Relaxed structures from a DFT study of HfCl4 adsorbed on fluorinated rutile GeO2(110), with 5.6 terminal F and 5.6 bridging F per nm²

They can include metastable forms and reference structures, such as a clean host or a free molecule. Learned potentials proposed many of the starting structures, and made any amorphous part.

A slab (Cl4F24Ge48HfO84), relaxed in r2SCAN+rVV10 with the first 78 atoms held:
161
Lattice="10.6193 0 0 3.3333 10.0826 0 0 0 34" pbc="T T F"
F 0.001 0 5
F 2.326 1.68 5
F 4.652 3.361 5
F 6.977 5.042 5
F 9.302 6.722 5
F 11.627 8.402 5
F 6.473 0.841 5.663
F 8.798 2.521 5.663
F 11.123 4.201 5.662
F 2.83 5.882 5.662
F 5.155 7.562 5.662
F 7.481 9.243 5.663
Ge 0 0.001 6.717
Ge 2.326 1.681 6.717
Ge 4.651 3.361 6.717
Ge 6.977 5.042 6.717
Ge 9.302 6.722 6.717
Ge 11.627 8.403 6.717
O 8.725 0.173 6.83
O 4.22 1.508 6.831
O 11.05 1.853 6.83
O 6.546 3.189 6.831
O 2.756 3.534 6.83
O 8.871 4.869 6.831
O 5.082 5.214 6.83
O 11.197 6.55 6.83
O 7.407 6.895 6.83
O 2.903 8.23 6.83
O 9.733 8.575 6.83
O 5.228 9.91 6.83
Ge 5.31 0.001 6.934
Ge 7.635 1.681 6.933
Ge 9.961 3.361 6.933
Ge 1.667 5.042 6.933
Ge 3.992 6.722 6.933
Ge 6.318 8.403 6.933
O 6.473 0.841 8.081
O 8.798 2.521 8.082
O 11.123 4.201 8.081
O 2.829 5.882 8.081
O 5.155 7.562 8.081
O 7.48 9.243 8.081
O 0.001 0 8.687
O 2.326 1.681 8.687
O 4.651 3.361 8.687
O 6.977 5.042 8.687
O 9.302 6.722 8.687
O 11.628 8.402 8.687
Ge 1.163 0.841 9.883
Ge 3.489 2.521 9.883
Ge 5.814 4.201 9.883
Ge 8.139 5.882 9.883
Ge 10.465 7.562 9.883
Ge 12.79 9.243 9.883
O 8.341 0.704 9.957
Ge 6.473 0.841 10.008
O 4.604 0.977 9.957
O 10.666 2.385 9.957
Ge 8.798 2.521 10.009
O 6.93 2.657 9.957
O 2.373 4.065 9.957
Ge 11.123 4.201 10.009
O 9.255 4.338 9.958
O 4.698 5.745 9.957
Ge 2.83 5.882 10.008
O 11.581 6.018 9.957
O 7.023 7.426 9.957
Ge 5.155 7.562 10.008
O 3.287 7.699 9.958
O 9.349 9.106 9.957
Ge 7.481 9.243 10.008
O 5.612 9.379 9.957
O 0 0.001 11.112
O 2.326 1.681 11.112
O 4.651 3.361 11.112
O 6.976 5.042 11.112
O 9.302 6.722 11.112
O 11.627 8.403 11.112
O 6.472 0.84 11.884
O 8.797 2.52 11.885
O 11.125 4.202 11.885
O 2.83 5.882 11.885
O 5.154 7.561 11.884
O 7.481 9.243 11.884
Ge 0.001 0.001 12.99
O 8.751 0.137 13.04
O 4.194 1.545 13.042
Ge 2.325 1.68 12.99
O 11.075 1.82 13.034
O 6.52 3.224 13.04
Ge 4.651 3.361 12.986
O 2.782 3.498 13.04
O 8.847 4.903 13.034
Ge 6.978 5.042 12.99
O 5.108 5.177 13.042
O 11.171 6.585 13.04
Ge 9.301 6.721 12.99
O 7.434 6.858 13.037
O 2.876 8.267 13.041
Ge 11.627 8.402 12.986
O 9.76 8.539 13.042
O 5.202 9.947 13.037
Ge 5.31 0.001 13.115
Ge 7.634 1.68 13.11
Ge 9.961 3.361 13.106
Ge 1.668 5.043 13.11
Ge 3.992 6.722 13.115
Ge 6.318 8.402 13.111
O 6.479 0.845 14.31
O 8.801 2.523 14.31
O 11.12 4.199 14.31
O 2.823 5.877 14.31
O 5.155 7.563 14.307
O 7.48 9.242 14.307
O 10.617 0.013 14.912
O 2.314 1.687 14.912
O 4.651 3.361 14.913
O 6.987 5.035 14.912
O 9.305 6.71 14.912
O 11.627 8.403 14.913
Ge 1.168 0.833 16.077
Ge 3.492 2.515 16.059
Ge 5.81 4.207 16.06
Ge 8.134 5.89 16.077
Ge 10.461 7.568 16.059
Ge 12.794 9.237 16.059
O 8.375 0.683 16.19
O 4.587 1.014 16.152
O 10.689 2.353 16.199
O 6.92 2.696 16.189
O 2.382 4.026 16.19
O 9.232 4.369 16.198
O 4.715 5.709 16.153
O 11.546 6.04 16.19
O 7.048 7.391 16.16
O 3.257 7.726 16.152
O 9.378 9.079 16.152
O 5.587 9.414 16.16
Ge 6.472 0.84 16.284
Ge 8.796 2.52 16.264
Ge 11.125 4.203 16.264
Ge 2.83 5.883 16.284
Ge 5.153 7.561 16.278
Ge 7.483 9.244 16.278
F 2.364 1.679 17.311
F 4.651 3.361 17.324
F 6.938 5.043 17.311
F 9.312 6.759 17.311
F 11.627 8.402 17.324
F 3.323 10.046 17.311
F 6.481 0.847 17.999
F 8.841 2.552 18.042
F 11.08 4.171 18.043
F 2.82 5.876 17.999
F 5.149 7.558 17.989
F 7.487 9.247 17.989
Cl 0.716 1.461 19.632
Cl 8.587 5.263 19.633
Hf 9.961 3.362 20.051
Cl 8.476 2.289 21.44
Cl 11.443 4.433 21.444

A slab (Cl4F24Ge48HfO84), relaxed in r2SCAN+rVV10 with the first 78 atoms held:
161
Lattice="10.6193 0 0 3.3333 10.0826 0 0 0 34" pbc="T T F"
F 0.001 0 5
F 2.326 1.68 5
F 4.652 3.361 5
F 6.977 5.042 5
F 9.302 6.722 5
F 11.627 8.402 5
F 6.473 0.841 5.663
F 8.798 2.521 5.663
F 11.123 4.201 5.662
F 2.83 5.882 5.662
F 5.155 7.562 5.662
F 7.481 9.243 5.663
Ge 0 0.001 6.717
Ge 2.326 1.681 6.717
Ge 4.651 3.361 6.717
Ge 6.977 5.042 6.717
Ge 9.302 6.722 6.717
Ge 11.627 8.403 6.717
O 8.725 0.173 6.83
O 4.22 1.508 6.831
O 11.05 1.853 6.83
O 6.546 3.189 6.831
O 2.756 3.534 6.83
O 8.871 4.869 6.831
O 5.082 5.214 6.83
O 11.197 6.55 6.83
O 7.407 6.895 6.83
O 2.903 8.23 6.83
O 9.733 8.575 6.83
O 5.228 9.91 6.83
Ge 5.31 0.001 6.934
Ge 7.635 1.681 6.933
Ge 9.961 3.361 6.933
Ge 1.667 5.042 6.933
Ge 3.992 6.722 6.933
Ge 6.318 8.403 6.933
O 6.473 0.841 8.081
O 8.798 2.521 8.082
O 11.123 4.201 8.081
O 2.829 5.882 8.081
O 5.155 7.562 8.081
O 7.48 9.243 8.081
O 0.001 0 8.687
O 2.326 1.681 8.687
O 4.651 3.361 8.687
O 6.977 5.042 8.687
O 9.302 6.722 8.687
O 11.628 8.402 8.687
Ge 1.163 0.841 9.883
Ge 3.489 2.521 9.883
Ge 5.814 4.201 9.883
Ge 8.139 5.882 9.883
Ge 10.465 7.562 9.883
Ge 12.79 9.243 9.883
O 8.341 0.704 9.957
Ge 6.473 0.841 10.008
O 4.604 0.977 9.957
O 10.666 2.385 9.957
Ge 8.798 2.521 10.009
O 6.93 2.657 9.957
O 2.373 4.065 9.957
Ge 11.123 4.201 10.009
O 9.255 4.338 9.958
O 4.698 5.745 9.957
Ge 2.83 5.882 10.008
O 11.581 6.018 9.957
O 7.023 7.426 9.957
Ge 5.155 7.562 10.008
O 3.287 7.699 9.958
O 9.349 9.106 9.957
Ge 7.481 9.243 10.008
O 5.612 9.379 9.957
O 0 0.001 11.112
O 2.326 1.681 11.112
O 4.651 3.361 11.112
O 6.976 5.042 11.112
O 9.302 6.722 11.112
O 11.627 8.403 11.112
O 6.471 0.84 11.885
O 8.798 2.521 11.884
O 11.124 4.202 11.885
O 2.83 5.882 11.884
O 5.155 7.562 11.884
O 7.48 9.242 11.884
Ge -0.001 0 12.989
O 8.75 0.138 13.036
O 4.194 1.544 13.041
Ge 2.325 1.681 12.988
O 11.075 1.818 13.038
O 6.521 3.223 13.036
Ge 4.652 3.361 12.99
O 2.783 3.498 13.041
O 8.845 4.904 13.038
Ge 6.976 5.041 12.989
O 5.109 5.177 13.038
O 11.171 6.586 13.041
Ge 9.302 6.721 12.988
O 7.434 6.857 13.04
O 2.876 8.267 13.038
Ge 11.628 8.403 12.99
O 9.759 8.539 13.041
O 5.201 9.947 13.04
Ge 5.309 0 13.113
Ge 7.635 1.68 13.109
Ge 9.96 3.361 13.109
Ge 1.668 5.043 13.113
Ge 3.993 6.722 13.112
Ge 6.318 8.402 13.112
O 6.476 0.843 14.311
O 8.797 2.52 14.308
O 11.12 4.199 14.308
O 2.831 5.883 14.306
O 5.155 7.562 14.306
O 7.481 9.243 14.306
O 10.613 0.005 14.914
O 2.319 1.685 14.913
O 4.662 3.356 14.914
O 6.979 5.034 14.914
O 9.304 6.714 14.913
O 11.627 8.414 14.914
Ge 1.165 0.836 16.061
Ge 3.488 2.522 16.059
Ge 5.813 4.205 16.073
Ge 8.136 5.885 16.061
Ge 10.466 7.561 16.059
Ge 12.793 9.24 16.073
O 8.371 0.677 16.191
O 4.578 1.013 16.161
O 10.68 2.346 16.183
O 6.914 2.694 16.192
O 2.398 4.029 16.153
O 9.223 4.362 16.184
O 4.724 5.71 16.163
O 11.555 6.053 16.153
O 7.05 7.393 16.156
O 3.261 7.734 16.163
O 9.375 9.07 16.161
O 5.589 9.415 16.156
Ge 6.468 0.837 16.272
Ge 8.798 2.521 16.267
Ge 11.127 4.203 16.268
Ge 2.83 5.882 16.278
Ge 5.156 7.563 16.278
Ge 7.48 9.242 16.277
F 2.324 1.682 17.328
F 4.637 3.36 17.323
F 6.981 5.062 17.325
F 9.302 6.719 17.327
F 11.622 8.389 17.323
F 3.354 10.081 17.325
F 6.463 0.833 17.993
F 8.801 2.521 18.039
F 11.13 4.206 17.982
F 2.826 5.879 17.992
F 5.158 7.564 17.991
F 7.482 9.243 17.992
Cl 6.419 3.414 19.829
Cl 12.23 10.057 19.828
Hf 8.298 2.155 20.441
Cl 10.147 3.484 20.761
Cl 7.69 1.716 22.611
